Relaxed point defects in Lu2Ru2O7 (Fd-3m)

Each is one defect in a periodic cell, named by the atoms that it adds and removes. Nearby atoms may have rearranged, and its site needn't be the most stable one. Unless it was free, the lattice is the bulk crystal's, which may come from another functional.

One interstitial O atom (Lu16O57Ru16, net moment 1.1 μB), relaxed in r2SCAN with the lattice free:
89
Lattice="0.0255 10.0594 -0.0283 5.0149 5.0141 10.0209 20.0641 -0.0058 20.0423" pbc="T T T"
O 1.24 8.405 1.244
O 1.23 4.149 1.26
Ru 2.516 5.011 2.494
O 3.752 1.595 3.749
O 3.777 8.786 3.765
Lu 2.526 7.515 5.003
Lu 5.024 10.06 5.002
O 3.789 3.756 5.877
O 4.124 6.293 6.231
O 3.432 11.3 6.235
O 6.288 4.167 6.315
O 3.791 8.804 6.659
Lu 5.041 2.523 7.512
Ru 5.048 7.517 7.497
O 6.278 6.196 8.354
O 8.74 1.562 8.795
O 6.582 3.716 8.796
O 8.768 6.175 8.774
O 5.918 8.752 8.763
O 6.273 11.268 9.13
Lu 5.049 5.014 9.979
Lu 7.537 7.576 10.007
Ru 7.511 12.527 10.025
O 8.731 3.721 10.986
O 11.296 8.396 11.247
O 11.228 4.143 11.265
O 9.188 6.207 11.262
O 6.303 6.27 11.255
O 8.445 11.27 11.266
O 8.763 8.751 11.627
Lu 10.02 2.514 12.514
Lu 7.553 5.009 12.516
Ru 12.522 5.009 12.494
Ru 10.041 7.51 12.493
O 11.276 6.255 13.373
O 11.665 3.749 13.769
O 13.791 5.922 13.761
O 10.923 8.769 13.768
O 8.807 10.92 13.763
O 11.319 11.288 14.142
Ru 15.061 5.036 15.029
Lu 12.562 7.521 14.964
Ru 10.066 10.034 15.027
Ru 12.567 12.556 15.012
O 13.8 3.773 15.901
O 11.306 6.282 16.256
O 14.182 6.28 16.325
O 13.455 11.309 16.27
O 11.3 13.428 16.253
O 13.8 8.775 16.354
Lu 12.579 5.049 17.525
Ru 17.554 5.037 17.522
Lu 15.067 12.571 17.513
Ru 15.019 7.635 17.567
Ru 12.66 9.995 17.56
O 16.236 6.264 18.381
O 14.041 9.016 18.541
O 16.683 3.771 18.782
O 18.804 5.94 18.777
O 16.219 8.766 18.795
O 13.814 13.854 18.762
O 16.31 11.3 19.096
Ru 15.011 9.981 19.931
Ru 20.063 5 20.021
Lu 15.041 5.053 20.008
Lu 17.616 7.527 20.03
Ru 17.561 12.54 19.995
O 18.794 3.739 20.882
O 19.176 6.238 21.301
O 16.31 6.283 21.279
O 18.47 11.285 21.266
O 18.788 8.759 21.655
Lu 17.558 5.015 22.525
Ru 20.066 7.529 22.545
Lu 20.068 12.523 22.494
O 21.354 6.295 23.409
O 18.831 13.8 23.698
O 21.7 3.76 23.795
O 18.815 6.603 23.794
O 20.932 8.801 23.783
O 21.317 11.317 24.163
Lu 20.061 5.002 25.018
Ru 22.587 12.566 25.032
O 21.313 6.265 26.291
O 21.351 9.165 26.271
O 21.349 13.458 26.286
Lu 22.588 5.005 27.562
O 23.843 6.607 28.802
O 23.891 13.805 28.783
